Relaxed crystal structures

KVO2(OH)2 (Fdd2), relaxed in B3LYP:
{"group": "Fdd2", "cell": {"a": 11.095, "b": 11.388, "c": 7.26}, "sites": [["K", "8a", 0, 0, 0.52], ["V", "8a", 0, 0, 0.0052], ["O", "16b", 0.1254, -0.0424, 0.1504], ["O", "16b", 0.0395, 0.1117, -0.1238], ["H", "16b", 0.1888, 0.0178, 0.1502]]}

RbVO2(OH)2 (Fdd2), relaxed in r2SCAN:
{"group": "Fdd2", "cell": {"a": 11.025, "b": 11.546, "c": 7.407}, "sites": [["Rb", "8a", 0, 0, 0.52], ["V", "8a", 0, 0, 0.007], ["O", "16b", 0.1271, -0.0372, 0.1478], ["O", "16b", 0.0358, 0.1121, -0.1199], ["H", "16b", 0.1891, 0.025, 0.1475]]}

LiVO2(OH)2 (Fdd2), no spin, relaxed in r2SCAN:
{"group": "Fdd2", "cell": {"a": 9.53, "b": 9.618, "c": 6.503}, "sites": [["Li", "8a", 0, 0, 0.507], ["V", "8a", 0, 0, -0.0474], ["O", "16b", 0.1422, -0.0914, 0.0827], ["O", "16b", 0.0757, 0.1164, -0.1956], ["H", "16b", 0.221, -0.0259, 0.0892]]}

NaVO2(OH)2 (Pnma), relaxed in r2SCAN:
{"group": "Pbnm", "cell": {"a": 5.7, "b": 9.515, "c": 7.299}, "sites": [["Na", "4a", 0, 0, 0], ["V", "4c", 0.0088, 0.3664, 0.25], ["O", "8d", 0.0154, 0.2542, 0.4516], ["O", "4c", 0.2317, 0.4731, 0.25], ["O", "4c", -0.2426, 0.4505, 0.25], ["H", "8d", 0.1733, 0.2506, 0.5021]]}
